Relaxed crystal structures

Zr4AlC3 (P63/mmc), relaxed in r2SCAN:
{"group": "P6_3/mmc", "cell": {"a": 3.341, "c": 25.3}, "sites": [["Zr", "4e", 0, 0, 0.1562], ["Zr", "4f", "1/3", "2/3", 0.0519], ["Al", "2c", "1/3", "2/3", 0.25], ["C", "2a", 0, 0, 0], ["C", "4f", "1/3", "2/3", 0.61]]}

Zr32C31 (Pm-3m), relaxed in r2SCAN:
{"group": "Pm-3m", "cell": {"a": 9.426}, "sites": [["Zr", "6e", 0.2496, 0, 0], ["Zr", "6f", 0.2404, 0.5, 0.5], ["Zr", "8g", 0.2503, 0.2503, 0.2503], ["Zr", "12h", 0.2482, 0.5, 0], ["C", "1a", 0, 0, 0], ["C", "3c", 0, 0.5, 0.5], ["C", "3d", 0.5, 0, 0], ["C", "12i", 0, 0.25, 0.25], ["C", "12j", 0.5, 0.251, 0.251]]}

Zr3Al3C5 (P63/mmc), relaxed in r2SCAN:
{"group": "P6_3/mmc", "cell": {"a": 3.348, "c": 27.638}, "sites": [["Zr", "2a", 0, 0, 0], ["Zr", "4f", "1/3", "2/3", 0.5955], ["Al", "2b", 0, 0, 0.25], ["Al", "4f", "1/3", "2/3", 0.1774], ["C", "2c", "1/3", "2/3", 0.25], ["C", "4e", 0, 0, 0.1525], ["C", "4f", "1/3", "2/3", 0.0502]]}

Zr3Al3C5 (P63/mmc), relaxed in PBEsol:
{"group": "P6_3/mmc", "cell": {"a": 3.334, "c": 27.459}, "sites": [["Zr", "2a", 0, 0, 0], ["Zr", "4f", "1/3", "2/3", 0.5952], ["Al", "2b", 0, 0, 0.25], ["Al", "4f", "1/3", "2/3", 0.1767], ["C", "2c", "1/3", "2/3", 0.25], ["C", "4e", 0, 0, 0.1514], ["C", "4f", "1/3", "2/3", 0.0498]]}

Zr2Mo2C3 (C2/m), relaxed in r2SCAN:
{"group": "C2/m", "cell": {"a": 11.017, "b": 3.204, "c": 5.488, "beta": 108.15}, "sites": [["Zr", "4i", 0.385, 0, 0.1559], ["Mo", "4i", 0.1489, 0, 0.3413], ["C", "2a", 0, 0, 0], ["C", "4i", 0.2472, 0, 0.748]]}

Zr4SiC3 (P63/mmc), relaxed in r2SCAN:
{"group": "P6_3/mmc", "cell": {"a": 3.348, "c": 24.207}, "sites": [["Zr", "4e", 0, 0, 0.1638], ["Zr", "4f", "1/3", "2/3", 0.0545], ["Si", "2c", "1/3", "2/3", 0.25], ["C", "2a", 0, 0, 0], ["C", "4f", "1/3", "2/3", 0.6143]]}

Zr4SiC3 (Cmcm), relaxed in r2SCAN:
{"group": "Cmcm", "cell": {"a": 3.442, "b": 38.669, "c": 3.451}, "sites": [["Zr", "4c", 0, 0.0415, 0.25], ["Zr", "4c", 0, 0.1608, 0.25], ["Zr", "4c", 0, 0.2798, 0.25], ["Zr", "4c", 0, 0.3978, 0.25], ["Si", "4c", 0, 0.4794, 0.25], ["C", "4c", 0, 0.0993, 0.25], ["C", "4c", 0, 0.2199, 0.25], ["C", "4c", 0, 0.3409, 0.25]]}
